Relaxed surfaces of KIr3O6 (P-31m)

Miller indices refer to the conventional cell with roughly a = 5.4 Å, c = 6.0 Å. A slab's termination, or an adsorbate's site, needn't be the most stable one. Unless it was free, the lattice is the bulk crystal's, which may come from another functional.

A (0001) slab (12 Ir, 4 K and 24 O atoms), relaxed in r2SCAN:
40
Lattice="5.4149 0 0 0 9.3788 0 0 0 28.2948" pbc="T T F"
K 5.385 0 8.072
O 3.603 0 10.041
O 0.873 1.554 10.016
O 0.83 4.689 9.971
O 0.873 7.825 10.016
O 3.571 3.1 10.086
O 3.571 6.279 10.086
Ir 5.384 3.135 10.945
Ir 2.636 4.689 10.891
Ir 5.384 6.244 10.945
Ir 5.401 0 11.022
Ir 2.669 1.556 10.987
Ir 2.669 7.823 10.987
O 4.443 4.689 11.846
O 4.48 1.577 11.885
O 1.766 3.14 11.895
O 1.766 6.239 11.895
O 4.48 7.802 11.885
O 1.789 0 11.968
K 2.703 4.689 14.099
K 0.004 0 14.195
O 0.919 4.689 16.327
O 3.679 0 16.449
O 0.941 1.55 16.399
O 3.642 3.112 16.41
O 3.642 6.266 16.41
O 0.941 7.829 16.399
Ir 2.738 1.555 17.349
Ir 0.038 3.134 17.308
Ir 2.721 4.689 17.273
Ir 0.038 6.245 17.308
Ir 2.738 7.824 17.349
Ir 0.071 0 17.404
O 4.552 1.589 18.208
O 4.552 7.789 18.208
O 1.878 0 18.324
O 1.834 3.136 18.279
O 4.519 4.689 18.254
O 1.834 6.243 18.279
K 2.737 4.689 20.223

A (2-1-12) slab (15 Ir, 5 K and 30 O atoms, net moment 5.9 μB), relaxed in r2SCAN:
50
Lattice="8.3585 0 0 0 9.3788 0 0 0 23.9846" pbc="T T F"
O 1.248 1.557 7.727
O 1.295 4.689 7.738
O 1.248 7.821 7.727
Ir 0.091 0 7.902
O 7.178 1.587 7.984
Ir 0.151 3.124 7.962
O 7.185 4.689 7.967
Ir 0.151 6.255 7.962
O 7.178 7.792 7.984
K 3.947 4.689 8.183
O 7.944 0 9.837
K 2.547 0 9.858
Ir 6.642 1.565 9.937
O 7.95 3.127 9.877
Ir 6.642 4.689 9.933
O 7.95 6.251 9.877
Ir 6.642 7.814 9.937
O 5.374 0 10.028
O 5.351 3.125 10.019
O 5.351 6.253 10.019
O 6.142 1.569 11.923
O 6.153 4.689 11.923
O 6.142 7.81 11.923
Ir 4.851 0 11.992
Ir 4.851 3.129 11.992
K 0.671 4.689 11.992
Ir 4.851 6.25 11.992
O 3.559 1.569 12.062
O 3.548 4.689 12.061
O 3.559 7.81 12.062
O 4.327 0 13.956
Ir 3.059 1.565 14.047
O 4.35 3.125 13.966
O 4.35 6.253 13.966
Ir 3.059 7.814 14.047
O 1.757 0 14.148
K 7.154 0 14.126
O 1.751 3.127 14.108
Ir 3.059 4.689 14.051
O 1.751 6.251 14.108
K 5.755 4.689 15.801
O 2.523 1.587 16
Ir 1.192 3.124 16.023
O 2.516 4.689 16.017
Ir 1.192 6.255 16.023
O 2.523 7.792 16
Ir 1.251 0 16.082
O 0.047 4.689 16.247
O 0.094 1.557 16.258
O 0.094 7.821 16.258

A (20-23) slab (21 Ir, 7 K and 42 O atoms, net moment 1.9 μB), relaxed in r2SCAN with the first 26 atoms held:
70
Lattice="5.4149 0 0 2.7074 18.976 0 0 0 26.3766" pbc="T T F"
O 1.804 0.259 11.256
O 6.318 6.764 11.454
Ir 5.415 17.455 11.616
O 1.807 9.169 11.779
K 2.707 2.933 11.878
O 6.315 15.673 11.977
Ir 2.707 7.387 12.14
O 7.219 18.079 12.302
O 3.611 5.607 12.501
Ir 2.707 16.296 12.665
O 4.511 8.009 12.829
O 3.611 14.513 13.027
Ir 5.415 6.229 13.189
O 4.514 16.919 13.353
K 5.415 10.683 13.452
O 0.9 4.447 13.551
Ir 5.415 15.137 13.714
O 1.804 6.852 13.876
O 6.318 13.357 14.074
Ir 2.707 5.07 14.238
O 7.219 15.758 14.403
O 3.611 3.287 14.601
Ir 2.707 13.978 14.763
O 4.514 5.692 14.926
K 2.707 18.433 15.025
O 3.608 12.197 15.124
O 5.354 3.787 7.942
O 3.845 1.202 7.958
O 3.744 9.953 8.29
O 4.089 12.408 8.485
Ir 5.33 2.172 8.563
K 5.467 6.323 8.774
Ir 2.386 11.571 8.754
O 0.889 0.283 8.857
Ir 5.332 10.993 8.962
O 1.725 2.49 9.416
O 6.293 9.122 9.358
O 6.455 12.618 9.424
Ir 2.693 0.872 9.5
O 6.324 18.1 9.939
Ir 2.721 9.606 10.025
O 4.533 1.46 10.287
K 4.567 14.379 10.262
O 3.652 7.818 10.385
Ir 2.716 18.649 10.568
O 4.518 10.302 10.713
O 3.596 16.859 10.929
Ir 5.416 8.533 11.08
Ir 5.413 3.924 15.307
O 4.523 14.591 15.467
O 0.882 2.149 15.74
Ir 5.407 12.775 15.789
O 1.759 4.642 15.976
O 6.281 10.976 16.036
Ir 2.682 2.881 16.381
O 7.221 13.359 16.497
K 3.192 7.296 16.825
Ir 2.706 11.531 16.808
O 3.675 9.913 16.872
O 4.522 3.341 16.993
O 7.059 18.836 17.342
O 4.502 12.132 17.511
Ir 5.479 1.549 17.561
Ir 5.489 10.202 17.733
Ir 3.003 1.008 17.82
O 1.308 0.174 18.113
O 1.668 2.625 18.133
K 5.418 14.653 18.134
O 5.473 8.55 18.237
O 6.969 11.177 18.365

A (2-1-13) slab (21 Ir, 7 K and 42 O atoms, net moment 4.5 μB), relaxed in r2SCAN with the first 26 atoms held:
70
Lattice="9.3788 0 0 4.6894 10.3206 0 0 0 26.5919" pbc="T T F"
Ir 6.253 7.857 11.295
Ir 9.379 7.857 11.295
Ir 12.505 7.857 11.295
O 4.689 9.138 11.47
O 7.814 9.14 11.468
O 10.944 9.14 11.468
K 9.379 1.631 12.13
O 3.125 4.443 12.793
O 6.254 4.443 12.793
O 9.379 4.445 12.791
Ir 4.689 5.726 12.966
Ir 7.816 5.726 12.966
Ir 10.942 5.726 12.966
O 6.254 7.009 13.138
O 9.379 7.007 13.14
O 12.503 7.009 13.138
K 9.379 9.821 13.801
O 1.565 2.312 14.463
O 4.689 2.314 14.461
O 7.814 2.312 14.463
Ir 3.126 3.595 14.636
Ir 6.253 3.595 14.636
Ir 9.379 3.595 14.636
O 4.689 4.876 14.81
O 7.814 4.879 14.809
O 10.944 4.879 14.809
O 3.099 0.625 7.826
O 6.279 0.625 7.826
O 9.379 0.662 7.829
Ir 4.689 1.881 8.005
Ir 1.566 1.93 8.085
Ir 7.813 1.93 8.085
O 3.133 3.051 8.074
O 6.246 3.051 8.074
O 9.379 3.097 8.111
K 9.379 5.669 8.924
O 9.379 8.742 9.467
O 6.264 8.756 9.5
O 12.494 8.756 9.5
Ir 4.689 9.988 9.601
Ir 7.816 10.011 9.623
Ir 10.942 10.011 9.623
O 1.551 0.975 9.83
O 4.689 1.001 9.794
O 7.828 0.975 9.83
K 4.689 3.898 10.41
O 4.689 6.578 11.115
O 7.816 6.564 11.111
O 10.942 6.564 11.111
K 4.689 7.79 15.34
O 3.119 0.127 16.125
O 6.259 0.127 16.125
O 9.379 0.142 16.156
K 9.379 6.51 16.199
Ir 1.564 1.439 16.313
Ir 4.689 1.421 16.294
Ir 7.815 1.439 16.313
O 9.379 2.683 16.438
O 3.132 2.716 16.48
O 6.247 2.716 16.48
O 6.246 8.419 17.931
O 12.512 8.419 17.931
Ir 7.809 9.558 17.919
Ir 10.948 9.558 17.919
O 9.379 8.406 17.974
Ir 4.689 9.586 17.959
O 1.576 0.546 18.137
O 7.803 0.546 18.137
O 4.689 0.558 18.155
K 4.689 3.242 18.669

A (10-12) slab (12 Ir, 4 K and 24 O atoms, net moment 1 μB), relaxed in r2SCAN with the first 17 atoms held:
40
Lattice="5.4149 0 0 0 11.336 0 0 0 25.9865" pbc="T T F"
O 4.511 5.392 11.181
Ir 0 3.577 11.292
K 2.707 9.245 11.292
O 0.903 1.761 11.404
O 1.807 4.098 12.059
Ir 2.707 2.283 12.17
O 3.611 0.47 12.28
O 4.511 2.803 12.938
Ir 0 0.99 13.048
O 0.9 10.512 13.159
O 1.804 1.512 13.815
K 0 5.365 13.926
Ir 2.707 11.033 13.926
O 3.611 9.217 14.038
O 4.514 0.218 14.694
Ir 0 9.74 14.804
O 0.903 7.927 14.914
O 1.066 6.692 7.839
O 1.409 9.102 8.335
Ir 5.136 8.203 8.398
Ir 2.673 7.655 8.578
O 3.605 5.78 8.846
O 3.799 9.333 9.007
Ir 0.041 6.106 9.506
K 4.579 0.716 9.559
O 0.931 4.298 9.656
O 1.82 6.705 10.282
Ir 2.706 4.894 10.4
O 3.6 3.07 10.519
O 1.817 10.257 15.574
O 3.583 6.613 15.708
Ir 2.693 8.423 15.678
O 0.975 5.468 16.43
O 4.5 8.875 16.374
K 2.569 1.607 16.5
Ir 0.009 7.083 16.569
Ir 2.787 5.668 17.316
O 1.812 7.578 17.286
O 2.762 3.982 17.704
O 4.272 6.544 18.051
